Relaxed structures: Ti5CuNi2

The Cu and Ni atoms of Ti5CuNi2 were arranged in different patterns on the sites that they share. All patterns used one cell of 16 atoms with 6 of these sites, and the atoms and the lattice relaxed.

Ti5CuNi2 (P4/mmm), relaxed in PBEsol:
{"group": "P4/mmm", "cell": {"a": 6.071, "c": 6.052}, "sites": [["Cu", "2f", 0, 0.5, 0], ["Ni", "1b", 0, 0, 0.5], ["Ni", "1c", 0.5, 0.5, 0], ["Ni", "2e", 0, 0.5, 0.5], ["Ti", "1a", 0, 0, 0], ["Ti", "1d", 0.5, 0.5, 0.5], ["Ti", "8r", 0.2493, 0.2493, 0.2538]]}

Ti5CuNi2 (P4/mmm), relaxed in r2SCAN+rVV10:
{"group": "P4/mmm", "cell": {"a": 6.103, "c": 6.074}, "sites": [["Cu", "2f", 0, 0.5, 0], ["Ni", "1b", 0, 0, 0.5], ["Ni", "1c", 0.5, 0.5, 0], ["Ni", "2e", 0, 0.5, 0.5], ["Ti", "1a", 0, 0, 0], ["Ti", "1d", 0.5, 0.5, 0.5], ["Ti", "8r", 0.2492, 0.2492, 0.2536]]}

Ti5CuNi2 (P42/mmc), relaxed in PBEsol:
{"group": "P4_2/mmc", "cell": {"a": 6.077, "c": 6.043}, "sites": [["Cu", "2a", 0, 0, 0], ["Ni", "2b", 0.5, 0.5, 0], ["Ni", "2d", 0, 0.5, 0.5], ["Ti", "2c", 0, 0.5, 0], ["Ti", "8n", 0.2541, 0.2541, 0.25]]}

Ti5CuNi2 (P42/mmc), relaxed in r2SCAN+rVV10:
{"group": "P4_2/mmc", "cell": {"a": 6.112, "c": 6.059}, "sites": [["Cu", "2a", 0, 0, 0], ["Ni", "2b", 0.5, 0.5, 0], ["Ni", "2d", 0, 0.5, 0.5], ["Ti", "2c", 0, 0.5, 0], ["Ti", "8n", 0.2542, 0.2542, 0.25]]}
